Relaxed structures: amorphous Ta71Zr18Al6Si5 oxide

A learned potential made each cell by melting and quenching, and DFT then relaxed it at 0 K.

A cell of the glass, with its volume free (Al2O72SiTa22Zr6), relaxed in r2SCAN+rVV10:
103
Lattice="11.2825 0 0 0 11.2825 0 0 0 11.2825" pbc="T T T"
O 10.526 0.364 0.059
Ta 7.64 2.281 0.21
O 1.892 11.056 0.204
Ta 7.003 5.43 0.378
O 1.415 8.314 0.445
O 8.28 6.692 0.7
O 7.991 0.474 0.889
O 5.496 6.493 1.048
Al 0.466 6.98 1.042
O 11.255 3.969 1.098
O 6.981 9.151 1.197
O 6.484 3.824 1.436
Ta 8.845 8.452 1.424
Ta 5.368 8.336 1.547
Ta 1.95 3.985 1.553
O 3.815 9.41 1.565
O 8.976 2.55 1.842
O 2.263 2.125 1.914
O 3.801 4.286 1.905
O 1.74 6.067 1.957
O 10.428 7.526 2.098
Ta 9.503 0.537 2.191
O 9.731 9.992 2.234
O 11.109 1.412 2.758
Ta 10.357 3.647 2.85
Ta 5.273 4.26 3.079
O 9.646 5.291 3.188
O 8.194 7.835 3.242
O 1.004 3.858 3.384
O 5.59 8.128 3.377
O 2.069 10.988 3.449
O 6.563 5.491 3.541
Ta 1.665 1.374 3.611
O 8.467 0.427 3.781
Ta 2.205 6.576 3.811
O 0.499 7.154 4.043
O 3.141 8.086 4.148
O 5.222 2.786 4.181
O 3.918 5.357 4.186
Ta 9.839 7.111 4.16
Al 6.761 7.064 4.289
O 9.965 2.96 4.571
O 6.308 10.069 4.989
O 2.981 1.771 5.153
O 10.113 8.639 5.228
O 8.165 6.752 5.34
O 0.441 1.059 5.37
Ta 7.697 0.032 5.501
Zr 4.656 9.032 5.494
O 1.971 5.783 5.574
O 5.416 6.994 5.648
Si 10.448 2.066 5.835
O 10.353 5.829 5.803
O 6.198 1.146 6.006
Ta 4.702 2.241 6.104
Ta 3.887 5.853 6.216
O 3.423 10.454 6.165
O 9.145 1.258 6.299
O 4.899 4.143 6.337
O 8.406 10.076 6.638
Zr 1.983 0.375 6.722
O 3.194 7.719 6.745
O 11.257 3.089 6.808
Zr 0.537 4.965 7.062
Ta 8.861 6.058 7.06
O 0.931 9.787 7.07
O 7.425 4.895 7.151
Zr 10.134 9.128 7.17
O 2.623 4.641 7.449
O 5.388 9.138 7.546
O 3.483 1.638 7.608
O 0.351 7.363 7.723
O 8.879 7.693 7.922
O 5.698 2.49 8.046
Ta 1.929 8.338 7.964
O 4.539 5.977 8.102
Zr 5.897 4.526 8.309
O 9.906 5.021 8.298
O 1.08 0.662 8.554
O 10.037 10.545 8.726
O 0.927 4.819 9.055
Ta 2.797 5.197 9.334
O 2.594 9.582 9.282
Ta 5.559 9.703 9.262
O 2.518 7.04 9.391
O 4.656 0.02 9.51
Ta 4.42 1.945 9.479
O 7.283 10.259 9.611
O 4.313 3.933 9.654
O 6.605 5.597 9.89
O 8.447 1.581 9.956
O 11.262 2.65 10.204
Ta 9.057 10.95 10.193
Ta 0.945 1.1 10.312
O 2.711 1.927 10.294
Zr 10.498 4.538 10.278
O 4.756 8.691 10.677
O 5.871 2.066 10.806
O 8.437 4.052 11.006
O 10.925 6.242 11.018
O 9.271 9.218 11.039
O 2.266 4.616 11.086
Ta 2.726 9.454 11.23

A cell of the glass, with its volume free (Al2O72Si2Ta22Zr5), relaxed in r2SCAN+rVV10:
103
Lattice="11.2145 0 0 0 11.2145 0 0 0 11.2145" pbc="T T T"
O 2.638 0.877 0.076
O 6.449 6.88 0.105
Ta 6.695 0.159 0.278
Ta 4.113 4.882 0.302
O 8.079 5.044 0.274
O 2.143 5.824 0.4
Ta 1.439 7.612 0.436
O 5.653 3.825 0.527
O 4.9 10.776 0.642
O 10.683 0.954 0.738
O 10.984 5.022 0.841
O 1.947 9.555 0.919
O 2.925 3.529 1.074
Ta 6.916 8.365 1.202
Ta 7.425 3.492 1.301
O 6.935 1.654 1.404
Al 1.324 4.502 1.468
Ta 2.477 1.669 1.699
O 8.61 7.632 1.673
O 0.857 2.727 1.821
O 4.338 5.867 1.83
O 11.109 8.476 2.04
O 7.365 10.239 2.031
O 9.174 3.035 2.31
O 5.476 8.196 2.304
O 2.119 7.511 2.357
Ta 10.446 1.77 2.463
O 1.512 0.253 2.796
Si 9.739 7.988 2.786
O 3.949 1.743 2.872
Ta 1.63 9.385 2.914
O 6.979 4.095 2.989
O 1.518 4.852 3.151
O 9.817 0.216 3.427
Zr 4 7.255 3.386
O 10.052 6.673 3.71
O 8.974 9.006 3.802
O 3.253 9.192 3.768
Ta 7.95 10.611 3.994
O 7.562 1.371 4.075
O 0.09 2.087 4.208
O 0.502 9.615 4.411
Si 4.069 2.155 4.462
O 6.205 10.171 4.61
Ta 7.187 3.053 4.725
O 5.291 3.173 4.724
Ta 0.354 0.298 4.829
O 2.745 2.98 4.89
Ta 1.885 4.689 4.933
O 3.034 6.126 4.898
O 5.361 7.331 4.891
O 8.676 4.25 5.08
O 4.308 0.779 5.236
Ta 9.627 5.832 5.333
O 0.097 4.886 5.511
O 1.878 0.421 5.832
O 7.962 6.822 5.757
O 8.414 10.679 5.912
Ta 5.134 10.55 6.168
O 10.71 0.198 6.507
Ta 6.253 7.069 6.46
O 7.228 2.615 6.563
O 3.484 9.643 6.742
O 5.814 5.26 6.808
O 10.176 6.609 6.976
O 6.003 8.948 7.038
O 2.292 4.605 7.178
O 5.853 0.472 7.414
O 4.061 7.001 7.659
Ta 9.078 10.796 7.698
Zr 1.234 0.293 7.771
O 1.61 2.139 8.041
Zr 4.233 4.865 7.966
O 1.297 7.859 8.036
O 4.865 2.954 8.075
O 10.034 9.073 8.121
Ta 3.098 8.49 8.213
Ta 6.571 2.231 8.327
O 8.581 1.344 8.496
O 7.686 10.024 8.54
O 6.744 7.238 8.618
Ta 10.694 7.399 8.592
Ta 1.359 3.885 8.741
O 10.762 0.194 9.006
O 0.183 5.382 9.035
Al 6.355 8.985 8.955
O 2.304 10.359 8.999
O 7.154 4.004 9.093
O 4.623 9.296 9.298
O 9.008 6.275 9.479
O 2.87 4.177 9.741
O 11.08 2.975 9.791
O 4.986 5.489 9.807
Ta 7.102 5.797 9.87
O 6.242 1.205 9.975
Ta 9.802 1.3 10.29
O 2.732 8.074 10.32
Zr 9.947 4.634 10.52
O 11.168 7.648 10.519
O 6.781 9.368 10.779
Zr 3.354 10.192 10.775
O 8.535 0.063 10.876
O 8.821 2.832 10.951

A cell of the glass, with its volume free (Al2O72SiTa22Zr6), relaxed in r2SCAN+rVV10:
103
Lattice="11.4208 0 0 0 11.4208 0 0 0 11.4208" pbc="T T T"
O 3.248 6.796 0.431
Zr 6.915 8.266 0.623
O 2.561 9.52 1.11
O 1.827 0.694 1.181
Al 0.897 3.628 1.227
O 8.528 4.065 1.22
O 7.337 6.213 1.173
O 0.765 7.564 1.258
O 2.678 3.31 1.449
O 11.11 9.969 1.517
O 5.123 0.38 1.588
Ta 3.537 1.461 1.559
O 9.924 6.35 1.824
Ta 10.034 8.316 1.83
O 5.569 9.044 1.831
O 11.15 2.576 2.03
Si 8.545 5.501 2.033
Ta 1.362 10.538 2.237
O 8.33 8.613 2.309
O 1.198 4.878 2.455
Ta 5.242 10.506 2.997
Zr 1.128 6.849 3.133
O 3.233 11.377 3.093
O 4.186 2.49 3.226
O 7.141 10.837 3.183
O 3.08 6.358 3.259
Ta 2.818 4.077 3.352
O 6.888 2.448 3.607
O 8.289 5.303 3.622
O 10.846 8.221 3.594
O 1.826 9.171 3.603
O 0.508 0.148 3.673
Ta 11.131 1.864 3.716
O 1.814 2.405 3.776
O 9.337 1.258 3.965
O 4.601 4.693 4.084
O 4.385 9.163 4.245
Al 4.457 6.47 4.335
Ta 7.507 0.758 4.443
O 11.209 5.865 4.429
O 6.087 7.041 4.385
O 5.345 0.437 4.582
Ta 5.646 3.12 4.842
Zr 3.186 1.073 4.908
O 10.955 3.26 5.028
O 2.046 4.588 5.07
Ta 7.508 6.179 5.138
O 8.801 7.63 5.104
Ta 2.818 8.934 5.262
O 1.264 7.603 5.37
Ta 10.637 7.627 5.46
O 6.55 4.56 5.641
O 3.741 7.142 5.809
O 8.051 11.036 5.82
O 4.141 2.527 5.878
Ta 0.367 4.685 5.911
O 1.427 1.392 6.033
O 2.954 10.692 6.005
O 6.916 2.032 6.148
O 10.686 9.245 6.438
O 10.465 6.009 6.677
O 7.813 6.256 7.05
Zr 9.351 10.518 7.193
O 10.21 0.943 7.256
O 2.595 8.682 7.356
O 0.162 3.421 7.522
O 1.638 5.416 7.511
Ta 0.566 1.384 7.612
Ta 2.999 6.764 7.655
O 8.597 3.78 7.806
O 7.769 9.336 7.934
Ta 7.217 2.476 8.05
O 4.598 6.1 8.231
O 4.934 9.816 8.237
O 1.211 11.136 8.244
Ta 9.123 5.616 8.272
O 5.518 3.064 8.404
Ta 3.009 10.387 8.362
O 7.307 0.602 8.505
O 3.749 0.724 8.492
O 9.588 7.538 8.597
Ta 6.592 10.289 8.921
O 1.629 2.3 9.072
O 10.83 5.248 9.142
Ta 1.018 4.211 9.218
O 9.873 10.436 9.213
Zr 3.794 2.492 9.393
O 2.618 7.132 9.493
O 2.935 4.4 9.648
Ta 10.134 8.735 9.845
O 8.095 5.566 9.905
O 2.837 9.649 10.025
O 7.608 2.857 10.056
O 0.465 8.412 10.239
Zr 4.393 6.044 10.343
O 5.78 7.354 10.684
O 6.895 9.857 10.683
O 0.569 3.915 11.004
Ta 7.373 4.345 11.118
O 5.501 4.466 11.084
O 4.041 1.815 11.181
Ta 2.118 8.178 11.286
O 9.151 8.342 11.389

A cell of the glass, with its volume free (AlO68Si2Ta21Zr5), relaxed in r2SCAN+rVV10:
97
Lattice="10.8634 0 0 0 10.8634 0 0 0 10.8634" pbc="T T T"
O 3.208 8.149 0.031
O 1.228 9.978 0.251
O 3.422 5.025 0.411
O 7.348 7.579 0.397
O 1.213 2.242 0.459
Ta 5.047 7.752 0.536
O 4.284 2.465 0.616
Ta 2.195 6.522 0.955
O 3.498 0.003 1.075
Ta 5.219 4.096 1.051
O 0.688 7.655 1.121
O 7.179 4.135 1.245
O 5.641 6.048 1.192
O 9.277 9.251 1.234
Ta 7.871 5.912 1.341
Ta 0.247 9.392 1.8
Ta 7.259 10.206 1.918
O 6.062 0.728 2.04
O 3.652 7.231 2.041
O 5.606 8.978 1.955
O 0.145 0.426 2.096
Ta 4.184 1.355 2.179
O 10.501 3.662 2.156
O 9.587 6.107 2.222
Ta 0.762 2.129 2.397
O 1.382 5.509 2.373
O 5.19 3.224 2.844
Si 10.718 5.136 2.795
O 2.566 2.239 2.869
O 7.242 6.406 3.043
O 8.468 0.319 3.089
O 1.764 9.096 3.196
Zr 3.86 8.768 3.492
O 7.756 8.948 3.52
O 3.879 0.015 3.668
O 10.335 9.359 3.842
O 0.051 2.026 4.181
Si 8.858 10.002 4.155
O 8.372 3.23 4.373
O 10.536 4.993 4.443
O 4.536 7.068 4.413
Zr 6.428 3.342 4.634
Zr 6.764 7.417 4.639
O 5.548 9.318 4.728
O 5.775 1.331 4.894
O 0.841 7.111 4.939
O 6.271 5.278 5.146
Ta 1.084 9.02 5.159
Ta 10.002 3.194 5.359
O 3.833 3.929 5.433
Ta 4.718 0.012 5.525
O 8.714 7.164 5.518
O 2.936 9.203 5.451
O 8.678 10.271 5.712
Zr 4.44 5.82 5.974
Ta 10.271 6.386 6.064
O 0.425 10.515 6.133
O 3.235 1.168 6.208
O 1.046 3.235 6.195
O 6.575 2.914 6.613
O 5.881 7.499 6.623
O 9.4 1.933 6.664
Ta 2.818 2.919 6.662
O 9.55 4.615 6.677
O 0.15 8.151 6.948
Ta 9.736 0.22 7.205
O 5.469 10.462 7.304
O 3.037 5.906 7.424
O 5.546 5.213 7.792
O 4.233 3.179 8.023
O 10.821 6.036 8.037
O 8.155 6.226 8.157
Ta 6.491 6.942 8.27
O 8.236 10.774 8.316
Ta 6.182 3.166 8.383
O 2.071 3.475 8.617
O 0.026 0.745 8.665
O 2.044 9.003 8.741
Ta 0.67 7.726 8.826
O 7.928 3.663 8.869
Ta 9.411 4.805 8.924
Ta 6.4 10.501 8.942
O 7.216 8.61 8.979
Zr 3.637 4.993 9.092
O 2.66 0.84 9.296
O 6.144 1.473 9.275
O 10.503 3.367 9.383
Ta 1.096 2.097 9.505
O 5.066 6.886 9.622
O 10.007 8.396 9.613
O 1.711 6.353 9.888
O 5.492 4.194 10.008
O 4.931 9.66 10.01
Ta 2.907 10.08 10.197
Al 8.47 8.774 10.451
O 9.086 5.571 10.587
O 7.446 10.279 10.86

A cell of the glass, with its volume free (Al2O72Si2Ta22Zr5), relaxed in r2SCAN+rVV10:
103
Lattice="10.9717 0 0 0 10.9717 0 0 0 10.9717" pbc="T T T"
O 7.454 6.394 0.064
Ta 1.833 10.715 0.147
Ta 1.159 2.875 0.255
O 6.223 9.1 0.281
O 2.718 4.065 0.504
O 1.145 6.01 0.468
O 3.913 10.619 0.516
O 7.603 2.994 0.671
O 2.248 8.798 0.726
O 8.411 10.782 0.837
O 10.42 3.396 0.926
Ta 4.318 8.64 0.956
Zr 4.695 3.591 1.113
O 3.807 6.797 1.121
O 5.891 5.072 1.666
O 0.068 8.183 1.727
O 8.289 8 1.793
Ta 2.375 5.701 1.903
Ta 7.399 9.61 1.869
Ta 7.294 6.319 2.014
O 1.616 2.287 2.09
Ta 8.946 3.219 2.099
O 8.668 5.094 2.107
O 1.283 10.715 2.114
O 4.884 2.06 2.253
O 5.714 8.338 2.43
O 10.076 1.506 2.711
O 3.578 4.437 2.809
O 0.888 4.893 2.912
Ta 1.467 8.824 2.862
O 3.491 9.289 2.875
O 6.13 10.731 3.016
O 7.689 1.984 3.091
O 2.149 7.076 3.163
Ta 0.955 1.28 3.516
O 8.555 9.947 3.5
Al 5.001 9.546 3.749
O 7.268 6.67 3.94
Ta 8.831 0.684 4.038
Zr 5.71 1.692 3.983
O 9.612 3.733 3.961
O 5.998 3.734 4.297
O 4.745 6.337 4.421
O 0.632 9.104 4.46
Ta 4.319 4.48 4.622
Ta 0.194 4.556 4.599
O 2.117 0.304 4.676
O 1.009 2.721 4.735
O 3.943 2.488 4.934
O 10.458 0.478 4.974
Si 6.113 6.992 4.998
O 5.832 8.647 5.125
O 4.831 10.962 5.231
O 2.367 5.042 5.261
O 10.517 6.233 5.281
O 7.617 1.009 5.504
Zr 3.046 1.258 6.249
Zr 0.427 10.034 6.28
Al 5.742 9.954 6.38
O 6.33 6.39 6.466
O 4.459 4.64 6.594
O 0.362 4.28 6.687
Si 10.517 6.821 6.817
O 10.46 8.436 6.878
O 2.291 9.545 6.885
O 9.57 2.355 6.971
O 1.139 0.931 7.153
Ta 2.375 5.069 7.189
O 2.369 3.075 7.259
Ta 8.219 1.058 7.448
O 1.03 6.418 7.441
O 3.676 7.059 7.353
O 7.11 10.336 7.421
Ta 0.385 2.633 7.593
O 9.216 6.302 7.659
O 4.927 9.316 7.77
O 4.179 1.083 7.917
O 6.868 2.316 7.945
Ta 5.188 5.825 7.962
O 9.758 10.911 7.976
Ta 3.077 8.62 8.352
O 3.554 5.113 8.786
O 6.576 7.258 8.761
O 6.387 4.765 9.03
Ta 8.249 6.164 9.345
Ta 6.373 9.184 9.253
O 0.595 3.203 9.364
O 1.726 7.829 9.375
O 2.712 10.425 9.359
O 8.495 1.496 9.501
O 8.711 4.308 9.527
O 8.224 9.258 9.576
O 5.946 0.065 9.728
Ta 7.273 3.053 9.722
Ta 4.295 0.893 9.762
O 4.405 8.39 9.917
O 9.853 7.005 10.108
Zr 9.527 10.745 10.08
O 5.266 2.591 10.287
O 0.242 9.642 10.436
O 2.685 1.622 10.715
Ta 0.456 7.658 10.848
O 0.328 1.043 10.871

A cell of the glass, with its volume free (Al2O72SiTa22Zr6), relaxed in r2SCAN+rVV10:
103
Lattice="11.2946 0 0 0 11.2946 0 0 0 11.2946" pbc="T T T"
O 9.785 4.706 0.013
Ta 2.599 9.116 0.042
Zr 9.882 6.736 0.114
O 10.906 11.235 0.203
O 8.975 1.831 0.315
O 2.943 11.063 0.282
O 5.414 5.921 0.541
Ta 2.077 5.686 0.715
Al 6.892 5.006 0.839
Ta 6.958 10.276 0.846
O 0.469 6.551 0.915
O 8.057 6.358 1.042
Ta 1.309 0.476 1.197
O 6.721 8.499 1.431
O 4.096 8.969 1.368
O 8.591 10.833 1.45
O 1.237 9.513 1.487
Al 9.782 0.895 1.607
O 0.061 2.054 1.649
O 1.996 4.041 1.723
Ta 4.728 7.206 1.702
O 9.618 8.155 2.018
O 5.847 11.196 1.973
O 7.312 4.208 2.343
O 3.222 6.274 2.296
O 11.131 11.178 2.748
O 2.187 0.87 2.785
O 10.385 4.389 2.751
Ta 7.822 7.336 2.803
Ta 0.695 3.412 2.911
Ta 11.13 8.994 2.879
O 9.1 1.936 2.967
O 5.984 6.743 3.116
O 5.27 1.986 3.5
Ta 8.624 3.6 3.488
O 0.198 7.333 3.664
O 8.896 6.162 3.813
Ta 5.798 0.261 3.885
O 1.446 9.688 4.139
O 4.307 4.471 4.231
O 7.63 8.626 4.212
O 9.943 9.595 4.222
O 4.552 10.2 4.202
O 7.651 11.199 4.173
O 1.059 4.823 4.303
O 0.632 2.243 4.421
Ta 0.959 0.396 4.472
O 3.65 7.783 4.499
Ta 10.764 5.769 4.614
Si 8.452 9.919 4.758
O 7.402 3.129 4.903
Ta 4.182 6.058 5.134
O 9.688 4.151 5.209
Ta 3.042 9.479 5.207
Zr 5.299 3.012 5.257
O 2.558 0.203 5.547
O 5.57 0.878 5.775
O 11.122 0.018 5.889
O 5.887 6.074 5.861
O 10.816 6.572 6.268
O 3.674 2.505 6.37
O 8.589 10.111 6.354
O 3.109 5.549 6.553
O 2.182 8.541 6.642
Zr 8.317 3.509 6.754
O 9.184 1.633 6.851
O 4.064 10.077 6.932
Ta 4.045 0.815 7.069
O 6.274 3.556 7.074
O 8.378 5.578 7.175
Ta 9.782 11.265 7.349
Ta 6.692 6.466 7.65
O 4.992 7.593 7.74
Zr 9.733 7.378 7.818
O 1.522 3.414 8.062
O 7.783 7.91 8.078
Ta 3.409 8.417 8.126
O 10.499 9.248 8.104
O 5.357 1.231 8.412
Ta 2.594 4.948 8.411
O 0.219 0.347 8.526
O 2.862 0.91 8.658
O 2.466 6.9 8.701
O 8.09 3.073 8.776
O 4.17 4.214 8.774
O 6.368 5.48 9.125
Ta 1.069 1.892 9.182
Zr 6.002 3.357 9.234
O 9.144 11.156 9.166
O 10.267 6.534 9.444
O 10.708 2.739 9.519
O 3.661 9.483 9.7
Ta 10.521 10.023 9.98
Zr 4.433 0.611 10.215
O 1.021 9.229 10.208
O 2.033 4.888 10.322
Ta 9.094 3.209 10.461
O 6.122 10.799 10.557
O 4.941 2.356 10.713
O 9.461 8.735 10.741
O 1.645 1.745 10.947
O 7.197 3.83 10.915
O 3.051 7.228 11.284
